Relaxed surfaces of Zn2SnSiN4 (Pna21)

Miller indices refer to the conventional cell with roughly a = 11.1 Å, b = 6.5 Å, c = 5.2 Å. A slab's termination, or an adsorbate's site, needn't be the most stable one. Unless it was free, the lattice is the bulk crystal's, which may come from another functional.

A (110) slab (32 N, 8 Si, 8 Sn and 16 Zn atoms), relaxed in r2SCAN+rVV10:
64
Lattice="5.2406 0 0 0 12.8081 0 0 0 23.9764" pbc="T T F"
N 0.627 7.957 7.084
N 0.916 11.209 7.307
N 0.662 1.749 7.518
N 0.655 4.541 7.455
Zn 2.472 8.001 7.48
Zn 2.558 1.616 7.578
Zn 2.551 4.719 7.629
Si 2.513 11.195 7.684
Zn 0.033 9.545 7.971
Sn 0.068 6.364 8.14
N 3.268 9.751 8.118
N 3.257 12.649 8.101
Sn 0.059 12.791 8.223
N 3.545 3.127 8.305
Si 0.071 3.17 8.286
N 3.248 6.405 8.438
N 0.58 3.18 10.012
N 0.927 6.423 10.069
Si 2.656 6.403 10.115
Sn 2.65 9.553 10.147
Sn 2.644 3.229 10.193
N 0.606 9.724 10.226
N 0.616 12.604 10.231
Zn 2.625 12.761 10.324
Zn 0.058 4.908 11.041
N 3.265 5.01 10.974
N 3.276 7.805 10.959
Zn 0.065 7.919 11.044
Si 0.047 11.161 11.03
Zn 0.046 1.546 11.072
N 3.537 11.145 11.064
N 3.251 1.593 11.28
N 0.631 11.215 12.697
Si 2.667 1.647 12.946
N 0.917 1.663 12.913
Zn 2.685 4.889 12.932
Zn 2.678 7.9 12.935
Zn 2.666 11.262 12.904
N 0.656 5.003 13.017
N 0.645 7.799 13.002
Zn 0.005 0.047 13.653
N 3.236 0.204 13.745
N 3.226 3.084 13.75
Sn 0.029 3.255 13.829
Sn 0.024 9.579 13.783
Si 0.036 6.406 13.862
N 3.547 6.385 13.907
N 3.201 9.628 13.964
N 0.628 6.403 15.539
Si 2.692 9.638 15.691
N 0.924 9.681 15.672
Sn 2.68 0.017 15.753
Sn 2.688 6.444 15.836
N 0.637 0.159 15.875
N 0.647 3.057 15.859
Zn 2.653 3.263 16.005
Si 5.133 1.613 16.293
Zn 5.172 8.089 16.347
Zn 5.179 11.192 16.399
Zn 5.092 4.807 16.496
N 3.276 8.267 16.521
N 3.282 11.059 16.458
N 3.536 1.599 16.67
N 3.247 4.851 16.892

A (010) slab (32 N, 8 Si, 8 Sn and 16 Zn atoms), relaxed in r2SCAN+rVV10:
64
Lattice="5.2406 0 0 0 11.0647 0 0 0 27.3027" pbc="T T F"
N 3.546 4.586 7.175
N 0.652 6.24 7.158
Zn 2.557 6.255 7.379
Si 5.161 4.786 7.493
N 0.641 3.637 8.509
N 0.631 9.431 8.633
Sn 2.682 3.597 8.742
Sn 0.052 7.533 8.692
N 3.229 7.345 8.924
Zn 5.205 1.849 9.004
Zn 2.495 9.258 8.979
N 3.297 1.723 9.062
N 0.9 6.502 10.332
Zn 0.048 10.192 10.337
N 3.228 4.816 10.365
Si 2.645 6.472 10.368
N 3.268 10.365 10.43
Si 2.679 0.945 10.462
N 0.933 0.983 10.452
Zn 0.005 4.74 10.541
N 3.249 7.269 11.81
N 3.21 1.738 11.955
Zn 2.666 3.723 11.993
Zn 0.05 7.321 11.969
Sn 2.661 9.232 12.043
Sn 0.033 1.787 12.112
N 0.631 3.758 12.186
N 0.603 9.279 12.224
N 3.54 4.526 13.618
Si 0.043 4.562 13.634
N 0.631 6.207 13.575
Zn 2.668 6.365 13.55
N 0.631 0.674 13.727
Si 0.043 10.095 13.668
N 3.54 10.058 13.685
Zn 2.668 0.833 13.752
N 0.603 3.747 15.079
N 0.631 9.291 15.117
Sn 0.033 7.32 15.191
Zn 0.05 1.788 15.334
Sn 2.661 3.699 15.26
N 3.21 7.27 15.348
Zn 2.666 9.256 15.31
N 3.249 1.736 15.493
Si 2.679 6.477 16.841
Zn 0.005 10.273 16.762
Si 2.645 0.94 16.935
N 3.268 4.832 16.872
N 0.933 6.516 16.85
N 3.228 10.348 16.938
N 0.9 0.969 16.971
Zn 0.048 4.66 16.966
N 3.297 7.255 18.241
Zn 2.495 3.726 18.324
Zn 5.205 7.382 18.299
N 3.229 1.813 18.379
Sn 0.052 2.001 18.611
Sn 2.682 9.129 18.56
N 0.631 3.898 18.67
N 0.641 9.17 18.794
Si 5.161 10.319 19.81
Zn 2.557 0.723 19.923
N 0.652 0.708 20.145
N 3.546 10.119 20.128

A (210) slab (48 N, 12 Si, 12 Sn and 24 Zn atoms), relaxed in r2SCAN+rVV10:
96
Lattice="5.2406 0 0 0 16.9972 0 0 0 26.1573" pbc="T T F"
N 0.634 2.796 7.245
N 0.707 11.283 7.242
Zn 2.535 3.005 7.395
Zn 2.513 11.782 7.384
N 3.189 4.873 7.635
Zn 5.167 12.99 7.644
Sn 5.17 4.624 7.651
N 3.34 13.467 7.65
N 0.687 0.19 8.298
Sn 2.581 8.533 8.276
N 0.599 8.598 8.319
Zn 2.591 0.005 8.407
Si 0.097 10.277 8.432
Si 0.054 1.743 8.542
N 3.532 1.75 8.546
N 3.567 10.254 8.473
Si 2.704 13.961 9.128
N 0.906 5.488 9.18
Si 2.654 5.466 9.204
N 0.952 13.953 9.153
N 3.256 7.063 9.534
Sn 0.061 15.722 9.548
Zn 0.031 7.234 9.64
N 3.247 15.595 9.582
N 0.563 2.396 10.132
N 0.618 10.83 10.073
Zn 2.649 10.973 10.192
Sn 2.634 2.444 10.319
N 3.263 12.862 10.43
N 3.225 4.414 10.477
Zn 0.058 12.741 10.517
Zn 0.021 4.31 10.682
Zn 2.645 7.804 11.391
Zn 2.661 16.354 11.434
N 0.62 7.705 11.51
N 0.627 16.23 11.5
Sn 0.026 9.678 11.642
Zn 0.043 1.143 11.713
N 3.199 9.769 11.799
N 3.253 1.276 11.87
Sn 2.654 13.353 12.311
Zn 2.649 4.895 12.375
N 0.619 5.054 12.444
N 0.593 13.508 12.422
Si 0.037 15.149 12.727
N 3.521 6.648 12.786
Si 0.024 6.668 12.781
N 3.536 15.128 12.792
Si 2.658 1.849 13.43
N 0.916 1.869 13.365
N 0.901 10.349 13.371
Si 2.644 10.329 13.376
N 3.213 3.489 13.735
N 3.239 11.944 13.714
Sn 0.034 3.645 13.846
Zn 0.028 12.103 13.782
N 0.632 15.721 14.287
N 0.578 7.228 14.358
Zn 2.664 15.854 14.445
Sn 2.647 7.319 14.515
N 3.24 9.293 14.647
Zn 0.04 0.643 14.724
N 3.247 0.767 14.657
Zn 0.024 9.193 14.766
Zn 2.641 12.687 15.476
Zn 2.678 4.256 15.64
N 0.643 4.135 15.728
N 0.605 12.584 15.68
Sn 0.014 14.553 15.839
Zn 0.029 6.024 15.965
N 3.184 14.601 16.025
N 3.238 6.167 16.085
Zn 2.651 9.763 16.517
Sn 2.682 1.276 16.609
N 0.626 1.402 16.576
N 0.636 9.934 16.623
Si 0.084 3.036 17.029
N 3.572 3.044 17.004
Si 0.034 11.531 16.953
N 3.527 11.509 16.977
N 0.912 15.248 17.612
Si 2.675 15.254 17.615
N 0.946 6.743 17.685
Si 2.718 6.72 17.726
Zn 5.211 16.992 17.75
N 3.219 8.4 17.839
Sn 5.202 8.464 17.882
N 3.307 16.807 17.859
N 0.72 3.53 18.507
Zn 2.547 4.008 18.513
N 0.569 12.124 18.523
Sn 2.55 12.373 18.507
Zn 5.133 5.215 18.773
Zn 5.155 13.992 18.762
N 3.327 5.714 18.915
N 3.254 14.202 18.912

A (120) slab (64 N, 16 Si, 16 Sn and 32 Zn atoms), relaxed in r2SCAN+rVV10 with the first 64 atoms held:
128
Lattice="5.2406 0 0 0 23.0505 0 0 0 28.7794" pbc="T T F"
N 3.243 7.85 11.412
Sn 0.026 19.472 11.543
Zn 0.032 7.928 11.573
N 3.205 19.477 11.724
N 0.907 1.395 11.816
Si 2.65 1.369 11.827
N 0.622 12.648 11.92
Zn 2.656 12.816 11.9
N 3.242 22.831 12.245
N 3.528 11.033 12.349
Si 0.029 11.059 12.338
Zn 0.035 22.663 12.264
N 0.585 16.002 12.441
Zn 2.652 4.5 12.592
Sn 2.646 16.007 12.621
N 0.622 4.578 12.753
N 3.205 2.561 12.999
Zn 0.032 14.147 13.139
Sn 0.026 2.654 13.154
Zn 2.656 7.471 13.334
N 3.243 14.168 13.317
N 0.907 19.13 13.349
N 0.622 7.318 13.407
Si 2.65 19.102 13.353
N 3.528 5.726 13.913
Si 0.029 5.754 13.909
N 0.622 10.688 13.944
Zn 0.035 17.385 13.928
N 3.242 17.538 13.855
Zn 2.652 10.709 14.122
Sn 2.646 22.202 14.107
N 0.585 22.295 14.262
N 3.243 20.278 14.508
Sn 0.026 8.85 14.64
Zn 0.032 20.356 14.67
N 3.205 8.854 14.821
N 0.907 13.823 14.912
Si 2.65 13.797 14.924
N 0.622 2.025 15.017
Zn 2.656 2.193 14.997
N 3.242 12.209 15.341
Si 0.029 0.436 15.435
N 3.528 0.411 15.446
Zn 0.035 12.041 15.361
N 0.585 5.379 15.538
Sn 2.646 5.384 15.718
Zn 2.652 16.928 15.689
N 0.622 17.006 15.85
N 3.205 14.989 16.096
Zn 0.032 3.525 16.236
Sn 0.026 15.082 16.251
N 3.243 3.546 16.414
N 0.907 8.507 16.445
Si 2.65 8.479 16.45
Zn 2.656 19.899 16.43
N 0.622 19.747 16.504
N 0.622 0.065 17.041
Zn 0.035 6.763 17.025
N 3.242 6.915 16.951
Si 0.029 18.182 17.005
N 3.528 18.154 17.01
Zn 2.652 0.087 17.219
Sn 2.646 11.58 17.204
N 0.585 11.673 17.359
N 0.634 5.535 7.227
Zn 2.538 5.613 7.429
N 3.526 3.966 7.705
N 0.609 8.961 7.691
Si 5.14 4.235 7.957
Zn 2.456 8.886 8.091
Sn 0.034 7.185 8.355
N 3.213 7.095 8.623
N 0.907 12.024 8.721
Zn 0.026 10.261 8.992
N 3.257 10.409 9.135
Si 2.506 11.919 9.061
N 0.613 3.436 9.267
Sn 2.659 3.452 9.488
Zn 2.55 15.087 9.702
N 0.652 15.209 9.681
N 3.255 13.219 9.831
Sn 0.064 13.336 10.013
Zn 5.172 1.802 10.185
N 0.888 6.688 10.218
N 3.263 1.72 10.256
Si 2.63 6.66 10.255
N 0.628 17.946 10.315
Zn 2.521 18.084 10.511
N 3.218 5.081 10.707
Si 0.065 16.411 10.774
N 3.539 16.359 10.77
Zn 5.238 5.036 10.891
N 0.568 21.32 10.946
Sn 2.624 9.744 11.059
N 0.578 9.867 11.175
Zn 2.443 21.315 11.206
N 3.241 9.677 17.535
Zn 5.15 9.771 17.554
Sn 0.004 21.279 17.707
N 3.182 21.295 17.888
N 0.887 3.232 18.047
Si 2.631 3.186 18.026
Si 5.097 12.941 18.215
N 0.632 14.434 18.18
Zn 5.235 1.48 18.346
Zn 2.642 14.63 18.33
N 3.217 1.604 18.485
N 3.496 12.83 18.548
Zn 2.465 6.254 18.648
N 0.617 17.781 18.632
N 0.598 6.525 18.89
Sn 2.683 17.761 18.896
N 3.211 4.429 19.17
Zn 5.08 16.015 19.191
Sn 0.032 4.675 19.337
N 3.232 15.96 19.563
N 0.912 20.929 19.563
Si 2.679 20.883 19.56
Zn 5.162 19.222 19.831
N 3.264 19.349 20.03
Sn 2.668 0.899 20.384
N 0.624 1.018 20.583
Zn 5.175 22.229 20.635
N 3.275 22.073 20.657
Zn 2.537 3.827 20.964
N 0.633 3.883 21.178
Si 5.141 2.394 21.257
N 3.529 2.286 21.62
